Relaxed surfaces of ScMgCF (P63mc)

Miller indices refer to the conventional cell with roughly a = 3.4 Å, c = 11.0 Å. A slab's termination, or an adsorbate's site, needn't be the most stable one. Unless it was free, the lattice is the bulk crystal's, which may come from another functional.

A (0001) slab (2 C, 2 F, 2 Mg and 2 Sc atoms), relaxed in r2SCAN with the first 4 atoms held:
8
Lattice="3.3817 0 0 -1.6909 2.9287 0 0 0 23.9589" pbc="T T F"
C 0 1.952 9.927
Mg 0 0 10.992
F 0 0 12.967
Sc 0 1.952 14.383
F 0 0 7.63
Sc 1.691 0.976 8.72
C 1.691 0.976 15.457
Mg 0 0 16.532

A (10-10) slab (8 C, 8 F, 8 Mg and 8 Sc atoms), relaxed in r2SCAN:
32
Lattice="3.3817 0 0 0 11.0339 0 0 0 26.6147" pbc="T T F"
F 0 9.651 7.517
Mg 0 7.688 7.608
C 1.691 6.692 8.457
Sc 1.691 10.88 8.598
C 0 0.949 9.366
Sc 0 5.594 9.38
Mg 1.691 2.146 10.261
F 1.691 4.122 10.304
Mg 1.691 7.681 10.409
F 1.691 9.664 10.42
Sc 0 0.07 11.396
C 0 6.614 11.374
C 1.691 1.15 12.316
Sc 1.691 5.571 12.343
Mg 0 2.195 13.303
Mg 0 7.712 13.312
F 0 9.685 13.255
F 0 4.168 13.359
Sc 1.691 0.054 14.271
C 1.691 6.667 14.298
C 0 1.097 15.241
Sc 0 5.587 15.218
Mg 1.691 2.164 16.206
F 1.691 4.147 16.195
F 1.691 9.639 16.311
Mg 1.691 7.663 16.354
Sc 0 0.077 17.234
C 0 6.466 17.248
Sc 1.691 5.364 18.016
C 1.691 1.175 18.158
Mg 0 2.171 19.006
F 0 4.134 19.097

A (10-11) slab (8 C, 8 F, 8 Mg and 8 Sc atoms), relaxed in r2SCAN with the first 12 atoms held:
32
Lattice="3.3817 0 0 1.6909 11.4159 0 0 0 26.3311" pbc="T T F"
Mg 1.691 6.667 11.298
C 3.382 11.22 11.496
F 1.691 8.576 11.805
C 3.382 5.387 11.968
Sc 1.691 4.111 12.64
Mg 3.382 0.583 12.713
Sc 3.382 9.694 13.111
F 3.382 2.492 13.22
Mg 3.382 5.915 14.128
C 1.691 10.469 14.327
F 3.382 7.824 14.635
C 1.691 4.636 14.799
Sc 3.382 10.982 7.651
Mg 3.382 7.262 8.495
C 3.382 0.379 8.593
F 3.382 9.258 8.874
C 1.691 6.149 9.149
Mg 1.691 1.307 9.839
Sc 3.382 4.871 9.819
F 1.691 3.196 10.294
Sc 1.691 10.359 10.374
Sc 3.382 3.373 15.438
Mg 3.382 11.258 15.517
F 1.691 1.755 16.012
Sc 1.691 8.894 16.115
Mg 1.691 5.163 17.029
F 1.691 7.046 16.966
C 3.382 9.91 17.217
C 3.382 3.751 17.594
Sc 1.691 2.52 18.088
Mg 1.691 10.664 18.276
F 3.382 1.081 18.9

A (20-21) slab (16 C, 16 F, 16 Mg and 16 Sc atoms), relaxed in r2SCAN with the first 28 atoms held:
64
Lattice="3.3817 0 0 1.6909 22.2613 0 0 0 27.5362" pbc="T T F"
F 1.691 14.65 11.377
C 1.691 0.441 11.461
Sc 3.382 10.456 11.805
Mg 1.691 18.161 11.843
Sc 1.691 4.859 12.047
F 1.691 20.119 12.102
Mg 3.382 1.369 12.568
C 3.382 16.977 12.67
F 3.382 3.326 12.828
C 1.691 11.379 12.912
Mg 3.382 6.838 13.294
Sc 3.382 21.394 13.256
Sc 1.691 15.797 13.498
F 3.382 8.795 13.554
Mg 3.382 12.307 14.02
C 1.691 5.653 14.122
F 3.382 14.264 14.28
C 3.382 0.056 14.364
Sc 1.691 10.071 14.708
Mg 3.382 17.776 14.746
Sc 3.382 4.473 14.95
F 3.382 19.733 15.006
Mg 1.691 0.983 15.472
C 1.691 16.591 15.573
F 1.691 2.941 15.731
C 3.382 10.994 15.815
Mg 1.691 6.452 16.197
Sc 1.691 21.009 16.16
Mg 3.382 7.605 7.637
Sc 3.382 21.977 7.678
F 3.382 9.564 7.808
C 1.691 6.492 8.338
C 3.382 0.646 8.511
Sc 1.691 10.674 9.024
Mg 3.382 18.388 8.989
Sc 3.382 5.293 9.109
F 3.382 20.434 9.126
Mg 1.691 1.728 9.622
F 1.691 3.663 9.841
C 1.691 17.373 9.781
C 3.382 11.646 9.947
Mg 1.691 7.216 10.408
Sc 1.691 21.705 10.448
F 1.691 9.185 10.636
Sc 3.382 16.183 10.616
Mg 1.691 12.689 11.039
C 3.382 6.029 11.216
Sc 3.382 15.429 16.362
F 1.691 8.395 16.451
Mg 1.691 11.929 16.903
C 3.382 5.157 17.015
F 1.691 13.875 17.163
F 1.691 19.271 17.284
C 3.382 22.105 17.253
Sc 3.382 9.716 17.64
Sc 1.691 3.98 17.676
Mg 1.691 17.428 17.699
Mg 3.382 0.688 18.218
C 3.382 16.084 18.461
F 3.382 2.634 18.586
C 1.691 10.67 18.702
Sc 1.691 14.925 19.097
Mg 3.382 11.579 19.664
F 3.382 13.501 19.995
